Relaxed structures: C2/m Pt3Si(10-1) on I-42d CuBSe2(101)

2 cells of Pt3Si(10-1) on 3 of CuBSe2(101), with [1-11] along [1-3-1]; the film is strained by +0.9% and −2.2% in the plane and +0.8% along its normal. The learned potential PET-MAD placed the film on the substrate, for up to three pairs of terminations. DFT then relaxed up to 6 Å on each side of the interface, with the rest of the substrate held and the rest of the film rigid, and the same atoms of each slab alone.

The interface (24 B, 24 Cu, 60 Pt, 48 Se and 20 Si atoms), relaxed in r2SCAN+rVV10:
176
Lattice="7.91 5.4954 0 -7.91 5.4954 0 0 0 44.8" pbc="T T F"
Se -3.991 6.02 6.792
Se 1.282 6.02 6.792
Se 6.555 6.02 6.792
Se -1.547 3.812 7.489
Se 3.727 3.812 7.489
Se 1.09 9.307 7.489
B -2.347 1.992 7.675
B -4.984 7.487 7.675
B 0.29 7.487 7.675
B -2.644 5.412 8.21
B 2.629 5.412 8.21
B -0.008 10.907 8.21
Se 1.237 1.632 8.605
Se -1.399 7.128 8.605
Se 3.874 7.128 8.605
Cu -0.058 3.471 9.337
Cu -2.695 8.966 9.337
Cu 2.579 8.966 9.337
Se -3.705 5.069 9.964
Se 1.568 5.069 9.964
Se 6.841 5.069 9.964
Cu -5.27 6.785 10.497
Cu 0.004 6.785 10.497
Cu 5.277 6.785 10.497
Se -1.321 3.096 11.312
Se 3.953 3.096 11.312
Se 1.316 8.592 11.312
B -2.639 4.658 11.688
B 2.634 4.658 11.688
B -0.002 10.153 11.688
Se 1.075 0.86 12.256
Se -1.562 6.356 12.256
Se 3.712 6.356 12.256
B 0 2.55 12.834
B -2.637 8.046 12.834
B 2.637 8.046 12.834
Se -3.955 4.124 13.199
Se 1.318 4.124 13.199
Se -1.318 9.619 13.199
Cu -5.273 5.931 13.991
Cu 0 5.931 13.991
Cu 5.273 5.931 13.991
Se -1.075 2.125 14.569
Se -3.712 7.621 14.569
Se 1.562 7.621 14.569
Cu -2.637 3.815 15.148
Cu 2.637 3.815 15.148
Cu 0 9.311 15.148
Se -6.592 5.622 15.94
Se -1.318 5.622 15.94
Se 3.955 5.622 15.94
B 0 1.7 16.304
B -2.637 7.196 16.304
B 2.637 7.196 16.304
Se -4.198 3.39 16.883
Se 1.075 3.39 16.883
Se -1.562 8.886 16.883
B -5.273 5.08 17.461
B 0 5.08 17.461
B 5.273 5.08 17.461
Se -1.318 1.158 17.826
Se -3.955 6.654 17.826
Se 1.318 6.654 17.826
Cu -2.637 2.965 18.618
Cu 2.637 2.965 18.618
Cu 0 8.461 18.618
Se -6.369 4.671 19.176
Se -1.066 4.676 19.186
Se 4.206 4.658 19.207
Cu -0.052 0.813 19.795
Cu -2.736 6.282 19.841
Cu 2.537 6.264 19.821
Se 3.856 8.122 20.429
Se 1.291 2.62 20.509
Se -1.341 8.084 20.529
B -5.305 4.243 20.902
B -0.002 4.204 20.918
B 5.277 4.195 20.937
Se 1.076 5.849 21.648
Se 6.358 5.883 21.568
Se -4.206 5.826 21.657
B -2.703 2.135 21.884
B 2.662 2.096 21.966
B -0.087 7.572 22.113
Se -1.494 3.774 22.272
Se 3.994 3.604 22.44
Se 1.188 9.213 22.398
Cu 2.561 5.237 23.554
Cu 7.561 5.346 23.649
Se 4.149 7.252 23.573
Se 1.618 2.006 23.773
Se -1.245 7.268 23.83
Cu -0.442 3.131 24.228
Cu 2.667 9.092 24.21
Cu -2.501 5.343 24.684
Cu 5.363 5.654 24.831
Si -6.49 5.597 25.292
Si 1.285 5.698 25.391
Pt -2.664 2.964 25.607
Pt -2.661 8.662 25.559
Pt -5.118 7.43 26.205
Pt -0.184 7.385 26.153
Pt -0.519 10.201 26.222
Pt -0.547 4.62 26.345
Pt 3.191 4.709 26.275
Pt -0.12 1.878 26.401
Pt -4.664 4.685 26.363
Pt 2.706 7.456 26.392
Pt -2.623 6.306 27.179
Pt 5.267 6.285 27.298
Si 1.359 3.475 27.361
Si 1.228 8.974 27.386
Si -2.653 8.628 27.837
Si -2.619 3.123 27.916
Pt -6.59 5.798 28.223
Pt 1.303 5.821 28.212
Pt -4.474 7.41 28.94
Pt -0.803 7.422 28.944
Pt 3.79 4.641 29.005
Pt -4.075 4.654 29.041
Pt -1.172 10.12 28.989
Pt -0.819 1.889 29.069
Pt -1.183 4.672 29.053
Pt 3.468 7.391 29.065
Pt 1.331 3.443 29.746
Pt 1.314 8.935 29.764
Si 5.277 6.189 30.133
Si -2.64 6.267 30.113
Si -6.589 5.796 30.568
Si 1.316 5.796 30.566
Pt -2.624 3.072 30.919
Pt -2.624 8.568 30.919
Pt -0.128 1.878 31.699
Pt -4.813 4.577 31.698
Pt -0.449 4.625 31.704
Pt 3.097 4.577 31.698
Pt -5.137 7.322 31.699
Pt 2.773 7.322 31.699
Pt -0.128 7.374 31.699
Pt -0.45 10.121 31.704
Pt -2.644 6.131 32.48
Pt 5.266 6.131 32.48
Si 1.33 3.394 32.852
Si 1.33 8.89 32.852
Si -2.637 3.022 33.257
Si -2.637 8.518 33.257
Pt -6.591 5.751 33.69
Pt 1.318 5.751 33.69
Pt -0.844 1.83 34.359
Pt -4.082 4.563 34.408
Pt -1.196 4.56 34.407
Pt 3.828 4.563 34.408
Pt -4.431 7.329 34.365
Pt -0.845 7.325 34.359
Pt 3.479 7.329 34.365
Pt -1.196 10.056 34.407
Pt 1.314 3.339 35.179
Pt 1.314 8.834 35.179
Si -2.637 6.175 35.466
Si 5.273 6.176 35.466
Si -6.592 5.693 36.067
Si 1.318 5.694 36.067
Pt -2.638 2.959 36.298
Pt -2.638 8.454 36.298
Pt -0.184 1.738 37.104
Pt -4.798 4.499 37.141
Pt -0.479 4.5 37.141
Pt 3.111 4.499 37.141
Pt -5.095 7.235 37.105
Pt -0.185 7.233 37.104
Pt 2.814 7.235 37.105
Pt -0.479 9.995 37.141
Pt -2.64 5.976 37.67
Pt 5.269 5.976 37.67
Si 1.317 3.315 38.032
Si 1.317 8.81 38.032

The strained slab of C2/m Pt3Si(10-1) alone (60 Pt and 20 Si atoms), relaxed in r2SCAN+rVV10:
80
Lattice="7.91 5.4954 0 -7.91 5.4954 0 0 0 25.92" pbc="T T F"
Si -6.594 5.949 6.598
Si 1.316 5.949 6.598
Pt -2.639 3.242 7.03
Pt -2.639 8.737 7.03
Pt -4.8 4.761 7.525
Pt -0.478 4.762 7.527
Pt 3.11 4.761 7.525
Pt -0.479 10.257 7.527
Pt -0.191 2.024 7.559
Pt 2.822 2.023 7.562
Pt -0.191 7.519 7.559
Pt 2.822 7.518 7.562
Pt -2.64 6.28 8.369
Pt 5.27 6.28 8.369
Si 1.316 3.56 8.582
Si 1.316 9.055 8.582
Si -2.639 3.052 9.242
Si -2.639 8.548 9.242
Pt -6.593 5.903 9.485
Pt 1.316 5.904 9.485
Pt -0.83 1.901 10.294
Pt -4.088 4.661 10.261
Pt -1.19 4.663 10.263
Pt 3.822 4.661 10.261
Pt -4.447 7.395 10.299
Pt -0.83 7.396 10.294
Pt 3.463 7.395 10.299
Pt -1.19 10.159 10.263
Pt 1.315 3.477 10.965
Pt 1.315 8.972 10.965
Si -2.639 6.209 11.394
Si 5.271 6.209 11.394
Si -6.599 5.812 11.823
Si 1.311 5.812 11.823
Pt -2.631 3.091 12.178
Pt -2.631 8.587 12.178
Pt -0.135 1.897 12.958
Pt -4.821 4.595 12.957
Pt -0.457 4.644 12.963
Pt 3.089 4.595 12.957
Pt -5.145 7.341 12.958
Pt 2.765 7.341 12.958
Pt -0.135 7.393 12.958
Pt -0.457 10.14 12.963
Pt -2.651 6.15 13.739
Pt 5.259 6.15 13.739
Si 1.323 3.413 14.111
Si 1.323 8.909 14.111
Si -2.645 3.041 14.516
Si -2.645 8.536 14.516
Pt -6.599 5.77 14.949
Pt 1.311 5.77 14.949
Pt -0.852 1.849 15.618
Pt -4.439 7.348 15.624
Pt -0.852 7.344 15.618
Pt 3.471 7.348 15.624
Pt -4.089 4.582 15.667
Pt -1.204 4.579 15.666
Pt 3.821 4.582 15.667
Pt -1.204 10.075 15.666
Pt 1.306 3.357 16.439
Pt 1.306 8.853 16.439
Si -2.644 6.194 16.726
Si 5.266 6.194 16.726
Si -6.6 5.712 17.326
Si 1.31 5.712 17.326
Pt -2.646 2.977 17.558
Pt -2.646 8.473 17.558
Pt -0.192 1.757 18.363
Pt -4.806 4.517 18.4
Pt -0.486 4.519 18.4
Pt 3.104 4.518 18.4
Pt -5.103 7.254 18.364
Pt -0.192 7.252 18.363
Pt 2.807 7.254 18.364
Pt -0.486 10.014 18.4
Pt -2.648 5.995 18.93
Pt 5.262 5.995 18.93
Si 1.309 3.334 19.291
Si 1.309 8.829 19.291

The interface (24 B, 24 Cu, 60 Pt, 48 Se and 20 Si atoms), relaxed in r2SCAN+rVV10:
176
Lattice="7.91 5.4954 0 -7.91 5.4954 0 0 0 44.8" pbc="T T F"
Se -3.314 2.655 6.755
Se 1.959 2.655 6.755
Se -0.678 8.151 6.755
Cu 0.083 1.523 7.025
Cu -2.554 7.018 7.025
Cu 2.72 7.018 7.025
Cu -5.023 3.924 7.807
Cu 0.25 3.924 7.807
Cu 5.524 3.924 7.807
Se -4.029 6.006 8.357
Se 1.244 6.006 8.357
Se 6.517 6.006 8.357
B -2.696 2.156 8.656
B 2.577 2.156 8.656
B -0.06 7.652 8.656
Se -1.565 3.82 9.285
Se 3.709 3.82 9.285
Se 1.072 9.315 9.285
B 0.003 0.025 9.854
B -2.634 5.52 9.854
B 2.639 5.52 9.854
Se 1.303 1.599 10.221
Se -1.333 7.095 10.221
Se 3.94 7.095 10.221
Cu -0.002 3.41 11.01
Cu -2.639 8.906 11.01
Cu 2.634 8.906 11.01
Se -3.711 5.089 11.585
Se 1.562 5.089 11.585
Se 6.835 5.089 11.585
Cu -5.273 6.781 12.16
Cu 0 6.781 12.16
Cu 5.273 6.781 12.16
Se -1.318 3.092 12.952
Se 3.955 3.092 12.952
Se 1.318 8.588 12.952
B -2.637 4.666 13.317
B 2.637 4.666 13.317
B 0 10.161 13.317
Se 1.075 0.86 13.895
Se -1.562 6.356 13.895
Se 3.712 6.356 13.895
B 0 2.55 14.473
B -2.637 8.046 14.473
B 2.637 8.046 14.473
Se -3.955 4.124 14.838
Se 1.318 4.124 14.838
Se -1.318 9.619 14.838
Cu -5.273 5.931 15.63
Cu 0 5.931 15.63
Cu 5.273 5.931 15.63
Se -1.075 2.125 16.208
Se -3.712 7.621 16.208
Se 1.562 7.621 16.208
Cu -2.637 3.815 16.787
Cu 2.637 3.815 16.787
Cu 0 9.311 16.787
Se -6.592 5.622 17.578
Se -1.318 5.622 17.578
Se 3.955 5.622 17.578
B 0 1.7 17.943
B -2.637 7.196 17.943
B 2.637 7.196 17.943
Se -4.198 3.39 18.522
Se 1.075 3.39 18.522
Se -1.562 8.886 18.522
B -5.276 5.085 19.089
B -0.001 5.09 19.097
B 5.274 5.08 19.08
Se -1.329 1.161 19.473
Se -3.955 6.647 19.467
Se 1.315 6.666 19.47
Cu 2.65 2.971 20.225
Cu -2.658 2.963 20.307
Cu -0.023 8.464 20.291
Se -6.333 4.655 20.822
Se -1.06 4.662 20.822
Se 4.187 4.684 20.786
Cu 0.008 0.842 21.409
Cu -2.68 6.292 21.426
Cu 2.635 6.393 21.424
Se 1.326 2.638 22.151
Se -1.379 8.096 22.202
Se 3.946 8.188 22.283
B 5.297 4.213 22.488
B 0.126 4.325 22.497
B -5.23 4.3 22.569
Se 6.277 5.916 23.11
Se -4.164 5.926 23.222
Se 1.14 5.948 23.206
B 2.699 2.173 23.672
Se 3.727 3.922 23.818
B -0.055 7.588 23.759
B -2.895 2.08 23.949
Se 1.108 9.38 23.887
Se -1.161 3.655 23.995
Si -2.023 5.393 25.411
Si 6.2 5.439 25.469
Pt 1.91 2.514 25.599
Pt 2.09 8.052 25.699
Pt -0.471 7.088 25.78
Pt 4.579 7.106 25.911
Pt 4.289 4.296 26.178
Pt -3.789 4.271 26.336
Pt -0.055 4.279 26.31
Pt -3.366 7.062 26.409
Pt 0.03 9.755 26.361
Pt -0.416 1.583 26.494
Pt 2.119 5.825 27.192
Pt -5.818 5.83 27.3
Si -2.02 3.083 27.44
Si -1.765 8.495 27.38
Si 2.137 2.638 27.964
Si 2.117 8.107 27.992
Pt -1.869 5.426 28.221
Pt 6.09 5.354 28.209
Pt 4.022 6.963 28.926
Pt 0.647 4.205 28.987
Pt 3.595 4.215 28.965
Pt 0.252 6.951 28.962
Pt 0.296 1.435 29.111
Pt -4.346 4.199 29.062
Pt -3.987 6.947 29.085
Pt 0.658 9.669 29.066
Pt -1.815 3.015 29.8
Pt -1.856 8.487 29.77
Si 2.126 5.786 30.104
Si -5.798 5.75 30.165
Si 6.067 5.34 30.575
Si -1.837 5.35 30.58
Pt 2.127 2.614 30.935
Pt 2.127 8.109 30.935
Pt -0.387 1.369 31.715
Pt -0.063 4.118 31.714
Pt -3.609 4.167 31.72
Pt 4.301 4.167 31.72
Pt -3.287 6.915 31.716
Pt -0.387 6.864 31.715
Pt 4.623 6.915 31.716
Pt -0.063 9.614 31.714
Pt -5.803 5.672 32.496
Pt 2.107 5.672 32.496
Si -1.829 2.936 32.868
Si -1.829 8.431 32.868
Si 2.113 2.564 33.273
Si 2.113 8.059 33.273
Pt -1.841 5.293 33.706
Pt 6.069 5.293 33.706
Pt 0.319 1.376 34.381
Pt -4.356 4.102 34.423
Pt 0.669 4.104 34.424
Pt 3.554 4.102 34.423
Pt -4.004 6.867 34.375
Pt 0.319 6.871 34.381
Pt 3.906 6.867 34.375
Pt 0.669 9.6 34.424
Pt -1.846 2.88 35.196
Pt -1.846 8.376 35.196
Si -5.796 5.717 35.483
Si 2.114 5.717 35.483
Si -1.842 5.235 36.083
Si 6.068 5.235 36.083
Pt 2.112 2.5 36.315
Pt 2.112 7.996 36.315
Pt -0.345 1.281 37.121
Pt -3.344 6.775 37.12
Pt -0.345 6.777 37.121
Pt 4.566 6.775 37.12
Pt -3.638 4.042 37.157
Pt -0.048 4.04 37.157
Pt 4.272 4.042 37.157
Pt -0.048 9.536 37.157
Pt -5.8 5.518 37.687
Pt 2.11 5.518 37.687
Si -1.843 2.856 38.048
Si -1.843 8.352 38.048
